Relaxed structures: amorphous Si78Mg22 oxynitride with 43% N

A learned potential made each cell by melting and quenching, and DFT then relaxed it at 0 K.

A cell of the glass, with its volume free (Mg9N26O34Si32), relaxed in r2SCAN+rVV10:
101
Lattice="10.5708 0 0 0 10.5708 0 0 0 10.5708" pbc="T T T"
Si 2.907 6.37 0.125
Mg 7.498 1.236 0.171
O 7.398 7.49 0.177
O 3.19 10.323 0.358
Si 7.209 5.951 0.631
Si 5.856 3.388 0.723
N 8.774 5.298 0.664
Mg 10.277 6.924 0.713
Si 10.426 2.075 0.819
O 1.313 1.24 0.894
N 5.094 8.429 1.027
Si 6.818 8.878 0.971
O 7.288 2.918 1.249
N 3.556 6.097 1.639
O 4.61 3.347 1.668
O 7.107 10.495 1.651
O 6.373 6.161 2.078
Si 4.874 7.004 2.103
O 0.802 7.91 2.139
Mg 1.058 9.916 2.139
N 9.767 2.28 2.292
O 9.715 10.209 2.318
Mg 8.492 3.822 2.427
N 7.492 8.396 2.695
Mg 3.453 4.301 2.757
Si 8.174 9.939 2.809
Si 9.883 1.162 3.539
N 1.871 3.332 3.694
Si 0.949 7.485 3.705
O 0.914 0.628 3.751
N 5.122 7.241 3.838
Si 6.879 7.246 3.84
O 0.806 5.865 3.889
O 3.334 0.98 3.958
N 7.391 3.139 4.08
N 8.117 5.897 4.133
N 8.381 0.386 4.175
Si 1.974 1.815 4.341
O 10.094 8.048 4.366
N 2.412 8.079 4.418
O 5.93 0.556 4.582
Si 7.19 1.591 4.63
Si 1.666 4.683 4.674
N 3.301 5.267 4.785
Si 3.721 6.905 4.839
O 10.009 2.133 4.928
Si 7.563 4.501 5.034
Si 9.022 7.069 5.098
Si 4.423 0.911 5.161
N 7.544 7.892 5.526
O 4.677 2.326 5.814
O 1.983 1.914 6.04
O 6.291 4.79 5.961
Si 2.71 8.877 5.978
Mg 4.486 4.153 6.087
N 0.86 4.373 6.194
N 3.894 10.176 6.177
O 7.762 1.637 6.335
Si 9.24 2.466 6.281
Mg 8.081 10.056 6.275
N 8.729 4.105 6.351
O 9.829 6.565 6.389
N 3.723 7.526 6.471
O 1.408 9.044 6.838
Si 10.042 5.077 6.946
Si 1.234 2.93 7.051
Si 6.892 7.683 7.163
O 6.317 9.283 7.202
Mg 6.973 3.545 7.502
N 10.33 2.12 7.568
Si 4.866 9.998 7.578
N 5.813 6.585 7.925
O 5.262 0.902 8.103
Si 4.246 7.316 8.057
N 9.274 10.113 8.073
N 4.983 3.74 8.175
O 8.155 7.754 8.165
O 1.905 3.625 8.409
Mg 0.618 8.943 8.49
N 10.149 5.108 8.641
Si 10.113 0.854 8.704
N 4.229 8.926 8.776
Si 4.722 2.224 8.892
Si 5.231 5.239 8.975
O 1.129 0.299 9.105
O 8.048 3.361 9.11
N 3.757 6.127 9.221
Si 8.622 8.942 9.186
O 3.224 1.86 9.442
Si 0.934 4.427 9.445
Si 9.123 4.272 9.863
O 9.964 8.361 9.955
O 7.42 9.696 10.062
Si 2.261 0.843 10.188
O 5.694 2.119 10.198
O 9.522 1.139 10.255
N 0.012 3.432 10.43
N 6.077 4.935 10.411
O 1.465 5.61 10.477
O 2.532 7.974 10.534
Si 3.884 8.922 10.47

A cell of the glass, with its volume free (Mg9N26O36Si33), relaxed in r2SCAN+rVV10:
104
Lattice="10.7447 0 0 0 10.7447 0 0 0 10.7447" pbc="T T T"
N 5.346 7.945 0.003
Si 2.329 4.745 0.23
Si 4.742 6.406 0.169
Si 6.961 8.364 0.169
Si 0.886 8.691 0.333
O 10.134 5.867 0.481
O 3.189 6.093 0.7
O 6.792 9.927 0.816
N 1.936 1.255 1.024
O 7.939 7.386 1.043
Si 3.353 2.212 1.125
N 2.319 9.04 1.104
Mg 4.428 9.381 1.091
Si 6.596 4.252 1.253
O 5.728 5.694 1.316
O 4.681 1.259 1.418
Si 9.466 6.944 1.445
O 10.312 8.384 1.442
N 8.168 4.047 1.738
O 1.48 4.432 1.668
Mg 8.961 2.028 2.272
O 5.671 3.569 2.436
O 10.293 0.406 2.453
Si 1.11 0.838 2.537
O 7.134 1.306 2.615
Si 5.595 1.999 2.597
O 3.268 2.926 2.623
Si 2.393 8.944 2.773
Si 1.847 3.566 2.999
N 9.621 6.189 2.989
N 4.06 8.568 3.035
Si 8.712 4.64 3.182
Mg 10.164 9.312 3.337
O 0.965 2.26 3.39
O 1.178 8.102 3.435
N 1.997 10.541 3.558
Mg 4.703 6.613 3.664
O 9.501 3.399 3.859
Mg 0.974 6.331 3.989
O 5.344 1.598 4.132
Si 6.809 0.781 4.216
N 6.083 10.02 4.314
O 1.54 4.433 4.371
Si 8.85 6.786 4.435
N 8.438 8.406 4.408
N 7.745 5.411 4.461
Si 4.637 9.125 4.531
O 8.211 0.838 4.973
N 3.033 6.442 4.971
N 5.656 7.804 5.247
Si 7.028 8.919 5.195
Mg 0.025 3.137 5.285
Si 1.854 10.273 5.266
O 10.281 6.775 5.394
O 0.266 9.56 5.472
N 3.831 3.609 5.602
Si 2.853 4.869 5.626
N 3.218 9.246 5.587
O 6.468 3.061 5.842
Si 7.033 4.588 5.839
Si 2.908 7.639 6.221
O 1.716 0.776 6.33
O 5.741 5.45 6.315
Si 10.668 8.091 6.351
Mg 9.016 10.592 6.457
Si 4.916 2.812 6.573
Si 5.55 6.968 6.777
N 7.157 9.621 6.776
N 4.328 1.212 6.926
O 8.201 4.746 6.908
O 1.423 7.788 6.887
O 2.014 5.159 6.991
N 10.664 3.573 7.276
O 4.073 7.342 7.354
N 9.443 8.448 7.373
Si 2.779 1.322 7.538
Mg 5.743 0.063 7.625
O 6.788 7.24 7.807
Si 7.824 8.511 7.881
O 2.389 2.824 8.03
Si 1.359 4.073 8.031
Si 9.269 4.21 7.972
O 9.627 0.404 8.214
N 5.458 3.266 8.215
O 9.654 5.618 8.734
N 8.486 2.926 8.859
O 2.388 0.531 8.991
Mg 10.094 9.311 9.05
N 6.556 0.897 9.238
Si 6.789 2.59 9.161
Si 9.474 1.599 9.298
O 4.727 5.528 9.537
N 7.86 9.069 9.547
N 1.323 4.906 9.6
Si 4.834 3.906 9.655
O 0.23 1.976 9.832
Si 0.071 6.124 9.758
N 0.523 7.736 9.759
Si 1.321 0.819 10.207
Si 7.468 10.69 10.233
O 0.44 10.2 10.424
N 6.244 3.476 10.545
O 8.766 0.882 10.67
N 3.457 3.434 10.679
